Relaxed surfaces of HfGeFe2 (Fm-3m)

Miller indices refer to the conventional cell with roughly a = 5.9 Å. A slab's termination, or an adsorbate's site, needn't be the most stable one. Unless it was free, the lattice is the bulk crystal's, which may come from another functional.

A (110) slab (14 Fe, 7 Ge and 7 Hf atoms), relaxed in r2SCAN+rVV10:
28
Lattice="4.1828 0 0 0 5.9154 0 0 0 27.5484" pbc="T T F"
Hf 0 0 7.383
Ge 0 2.958 7.465
Fe 2.091 1.607 7.595
Fe 2.091 4.308 7.595
Ge 2.091 0 9.524
Fe 0 1.435 9.547
Fe 0 4.481 9.547
Hf 2.091 2.958 9.639
Hf 0 0 11.666
Fe 2.091 1.468 11.696
Ge 0 2.958 11.69
Fe 2.091 4.447 11.696
Ge 2.091 0 13.774
Fe 0 1.475 13.774
Hf 2.091 2.958 13.774
Fe 0 4.44 13.774
Hf 0 0 15.882
Fe 2.091 1.468 15.853
Ge 0 2.958 15.859
Fe 2.091 4.447 15.853
Hf 2.091 2.958 17.909
Ge 2.091 0 18.025
Fe 0 1.435 18.002
Fe 0 4.481 18.002
Fe 2.091 1.607 19.953
Fe 2.091 4.308 19.953
Ge 0 2.958 20.083
Hf 0 0 20.165

A (311) slab (28 Fe, 14 Ge and 14 Hf atoms), relaxed in r2SCAN+rVV10:
56
Lattice="7.2448 0 0 2.4149 8.0095 0 0 0 27.4849" pbc="T T F"
Hf 2.455 8.005 7.623
Fe 8.414 4.047 8.074
Fe 4.826 0.716 8.176
Ge 2.534 1.446 8.389
Ge 3.569 5.476 8.422
Fe 7.435 2.203 8.865
Fe 8.517 6.127 8.893
Hf 4.916 3.002 9.057
Hf 5.99 6.806 9.053
Fe 2.436 3.64 9.729
Fe 3.605 7.638 9.743
Ge 6.03 0.37 10.185
Ge 7.2 4.39 10.21
Fe 3.671 1.087 10.572
Fe 4.82 5.089 10.624
Hf 1.243 1.803 11.097
Hf 2.42 5.827 11.118
Fe 6.028 2.562 11.436
Fe 7.209 6.558 11.443
Ge 3.65 3.266 11.939
Ge 4.858 7.274 11.934
Fe 0.006 0.006 12.421
Fe 1.206 3.996 12.413
Hf 4.831 0.73 12.828
Hf 6.031 4.734 12.843
Fe 2.423 1.457 13.315
Fe 3.619 5.457 13.327
Ge 7.245 2.184 13.742
Ge 8.452 6.189 13.742
Fe 4.822 2.911 14.17
Fe 6.041 6.921 14.158
Hf 3.629 7.644 14.642
Hf 2.413 3.638 14.657
Fe 6.038 0.373 15.071
Fe 7.239 4.363 15.064
Ge 3.594 1.103 15.546
Ge 4.802 5.104 15.55
Fe 1.217 1.807 16.049
Fe 2.451 5.82 16.042
Hf 6.002 2.566 16.388
Hf 7.24 6.551 16.367
Fe 3.574 3.281 16.912
Fe 4.839 7.289 16.861
Ge 1.215 3.999 17.3
Ge 2.46 7.988 17.275
Fe 6.055 4.741 17.742
Fe 4.809 0.729 17.756
Hf 2.329 1.366 18.428
Hf 3.67 5.572 18.432
Fe 7.055 2.165 18.62
Fe 8.388 6.252 18.592
Ge 4.711 2.923 19.095
Ge 6.091 6.903 19.063
Fe 2.419 3.653 19.309
Fe 6.076 0.321 19.411
Hf 7.205 4.373 19.861

A (111) slab (10 Fe, 5 Ge and 5 Hf atoms), relaxed in r2SCAN+rVV10 with the first 10 atoms held:
20
Lattice="4.1828 0 0 -2.0914 3.6224 0 0 0 31.2224" pbc="T T F"
Ge 2.091 1.207 11.769
Fe 0 0 12.623
Hf 0 2.415 13.477
Fe 2.091 1.207 14.33
Ge 0 0 15.184
Fe 0 2.415 16.038
Hf 2.091 1.207 16.892
Fe 0 0 17.746
Ge 0 2.415 18.6
Fe 2.091 1.207 19.453
Fe 0 0 7.594
Fe 2.091 1.207 8.106
Ge 0 2.415 8.363
Hf 0 0 9.983
Fe 0 2.415 10.978
Hf 0 0 20.306
Fe 0 2.415 21.228
Ge 2.091 1.207 22.087
Fe 0 0 22.792
Hf 0 2.415 23.713

A (331) slab (32 Fe, 16 Ge and 16 Hf atoms), relaxed in r2SCAN+rVV10 with the first 22 atoms held:
64
Lattice="4.1828 0 0 0 18.2324 0 0 0 25.8566" pbc="T T F"
Fe 2.091 2.399 11.232
Fe 0 11.515 11.232
Hf 0 0.96 11.571
Hf 2.091 10.076 11.571
Fe 0 8.636 11.911
Fe 2.091 17.753 11.911
Ge 2.091 7.197 12.25
Ge 0 16.313 12.25
Fe 0 5.758 12.589
Fe 2.091 14.874 12.589
Hf 2.091 4.318 12.928
Hf 0 13.434 12.928
Fe 0 2.879 13.268
Fe 2.091 11.995 13.268
Ge 2.091 1.439 13.607
Ge 0 10.556 13.607
Fe 0 0 13.946
Fe 2.091 9.116 13.946
Hf 0 7.677 14.285
Hf 2.091 16.793 14.285
Fe 2.091 6.237 14.625
Fe 0 15.354 14.625
Hf 0 18.173 7.564
Fe 0 7.73 8.031
Fe 2.091 16.681 8.028
Ge 0 15.333 8.112
Ge 2.091 6.186 8.237
Fe 0 4.977 8.636
Fe 2.091 14.095 8.575
Hf 2.091 3.337 8.733
Hf 0 12.513 8.728
Fe 2.091 8.607 8.757
Fe 0 1.892 9.242
Fe 2.091 10.942 9.236
Ge 2.091 0.515 9.495
Ge 0 9.706 9.511
Fe 0 17.311 9.843
Hf 0 6.875 10.243
Hf 2.091 15.84 10.28
Fe 0 14.331 10.526
Fe 2.091 5.219 10.551
Ge 2.091 12.948 10.836
Ge 0 3.855 10.853
Ge 0 4.804 15.021
Ge 2.091 13.898 15.004
Fe 2.091 3.422 15.331
Fe 0 12.533 15.305
Hf 0 1.913 15.577
Hf 2.091 10.878 15.613
Fe 2.091 0.441 16.014
Ge 2.091 8.047 16.346
Ge 0 17.238 16.362
Fe 0 6.811 16.62
Fe 2.091 15.86 16.615
Hf 2.091 5.24 17.128
Fe 0 9.145 17.1
Hf 0 14.416 17.123
Fe 2.091 12.775 17.221
Fe 0 3.658 17.281
Ge 0 11.567 17.62
Ge 2.091 2.419 17.744
Fe 0 1.072 17.829
Fe 2.091 10.023 17.826
Hf 2.091 17.812 18.293

A (210) slab (32 Fe, 16 Ge and 16 Hf atoms), relaxed in r2SCAN+rVV10:
64
Lattice="5.9154 0 0 0 13.2272 0 0 0 25.5818" pbc="T T F"
Hf 0 13.205 7.533
Ge 2.958 13.078 7.568
Fe 1.519 11.294 8.285
Fe 4.396 11.294 8.285
Fe 1.81 4.918 8.391
Fe 4.105 4.918 8.391
Hf 2.958 2.608 8.647
Hf 0 9.147 8.698
Ge 2.958 9.302 8.741
Ge 0 2.802 8.771
Fe 1.698 7.192 9.405
Fe 4.217 7.192 9.405
Fe 1.451 0.71 9.458
Fe 4.465 0.71 9.458
Hf 0 5.336 10.116
Ge 0 11.879 10.111
Hf 2.958 11.918 10.202
Ge 2.958 5.268 10.358
Fe 1.512 3.308 10.752
Fe 4.403 3.308 10.752
Fe 1.44 9.884 10.751
Fe 4.475 9.884 10.751
Hf 0 1.338 11.45
Ge 0 7.926 11.385
Ge 2.958 1.341 11.453
Hf 2.958 7.95 11.45
Fe 1.464 5.957 12.16
Fe 4.451 5.957 12.16
Fe 1.468 12.577 12.153
Fe 4.448 12.577 12.153
Hf 0 10.589 12.746
Ge 0 3.974 12.782
Hf 2.958 3.961 12.836
Ge 2.958 10.576 12.8
Fe 1.49 1.972 13.429
Fe 4.425 1.972 13.429
Fe 1.493 8.593 13.421
Fe 4.422 8.593 13.421
Hf 0 6.6 14.131
Ge 0 13.209 14.128
Hf 2.958 13.212 14.132
Ge 2.958 6.624 14.197
Fe 1.517 4.666 14.831
Fe 4.398 4.666 14.831
Fe 1.445 11.242 14.83
Fe 4.47 11.242 14.83
Ge 0 9.282 15.223
Hf 0 2.632 15.38
Ge 2.958 2.671 15.471
Hf 2.958 9.214 15.466
Fe 1.507 0.613 16.124
Fe 4.409 0.613 16.124
Fe 1.26 7.358 16.176
Fe 4.656 7.358 16.176
Ge 0 5.248 16.841
Ge 2.958 11.748 16.811
Hf 2.958 5.403 16.884
Hf 0 11.941 16.935
Fe 1.148 9.632 17.19
Fe 4.768 9.632 17.19
Fe 1.439 3.256 17.297
Fe 4.477 3.256 17.297
Hf 2.958 1.345 18.049
Ge 0 1.472 18.014

A (100) slab (40 Fe, 20 Ge and 20 Hf atoms), relaxed in r2SCAN+rVV10 with the first 32 atoms held:
80
Lattice="8.3656 0 0 0 8.3656 0 0 0 28.3096" pbc="T T F"
Hf 0 0 11.937
Hf 4.183 0 11.937
Ge 2.091 2.091 11.937
Ge 6.274 2.091 11.937
Hf 0 4.183 11.937
Hf 4.183 4.183 11.937
Ge 2.091 6.274 11.937
Ge 6.274 6.274 11.937
Fe 2.091 0 13.415
Fe 6.274 0 13.415
Fe 0 2.091 13.415
Fe 4.183 2.091 13.415
Fe 2.091 4.183 13.415
Fe 6.274 4.183 13.415
Fe 0 6.274 13.415
Fe 4.183 6.274 13.415
Ge 0 0 14.894
Ge 4.183 0 14.894
Hf 2.091 2.091 14.894
Hf 6.274 2.091 14.894
Ge 0 4.183 14.894
Ge 4.183 4.183 14.894
Hf 2.091 6.274 14.894
Hf 6.274 6.274 14.894
Fe 2.091 0 16.373
Fe 6.274 0 16.373
Fe 0 2.091 16.373
Fe 4.183 2.091 16.373
Fe 2.091 4.183 16.373
Fe 6.274 4.183 16.373
Fe 0 6.274 16.373
Fe 4.183 6.274 16.373
Fe 4.183 1.069 7.086
Fe 1.069 4.183 7.086
Fe 7.297 4.183 7.086
Fe 4.183 7.297 7.086
Fe 2.148 0 7.622
Fe 6.218 0 7.622
Fe 0 2.148 7.622
Fe 0 6.218 7.622
Hf 2.156 2.156 8.837
Hf 6.209 2.156 8.837
Hf 2.156 6.209 8.837
Hf 6.209 6.209 8.837
Ge 0 0 8.872
Ge 4.183 4.183 9.028
Ge 4.183 0 9.159
Ge 0 4.183 9.159
Fe 2.087 0 10.42
Fe 6.278 0 10.42
Fe 0 2.087 10.42
Fe 0 6.278 10.42
Fe 4.183 2.114 10.483
Fe 2.114 4.183 10.483
Fe 6.251 4.183 10.483
Fe 4.183 6.251 10.483
Hf 0 0 17.852
Hf 4.183 0 17.852
Ge 2.092 2.092 17.853
Ge 6.274 2.092 17.853
Hf 0 4.183 17.852
Hf 4.183 4.183 17.852
Ge 2.092 6.274 17.853
Ge 6.274 6.274 17.853
Fe 2.091 0 19.371
Fe 6.274 0 19.371
Fe 0 2.091 19.371
Fe 4.183 2.091 19.371
Fe 2.091 4.183 19.371
Fe 6.274 4.183 19.371
Fe 0 6.274 19.371
Fe 4.183 6.274 19.371
Ge 0 0 20.817
Ge 4.183 0 20.817
Ge 0 4.183 20.817
Ge 4.183 4.183 20.817
Hf 2.091 2.091 20.901
Hf 6.274 2.091 20.901
Hf 2.091 6.274 20.901
Hf 6.274 6.274 20.901
